Relaxed structures: CuGa2 with Ni on 1 of 7 Cu sites

The cell and atoms relaxed within their starting symmetry. The learned potential PET-MAD chose the sites of any additives.

The crystal (Cu6Ga14Ni), relaxed in r2SCAN:
{"group": "P-1", "cell": {"a": 6.286, "b": 6.953, "c": 8.013, "alpha": 72.46, "beta": 71.73, "gamma": 79.59}, "sites": [["Cu", "2i", 0.145, 0.2094, 0.2897], ["Cu", "2i", 0.2865, 0.9305, 0.5702], ["Cu", "2i", 0.4295, 0.6459, 0.8545], ["Ga", "2i", 0.0582, 0.8714, 0.9093], ["Ga", "2i", 0.0828, 0.8349, 0.3768], ["Ga", "2i", 0.203, 0.5876, 0.1883], ["Ga", "2i", 0.217, 0.5535, 0.6704], ["Ga", "2i", 0.3489, 0.3087, 0.4796], ["Ga", "2i", 0.3611, 0.2725, 0.9515], ["Ga", "2i", 0.4867, 0.0214, 0.7673], ["Ni", "1c", 0, 0.5, 0]]}
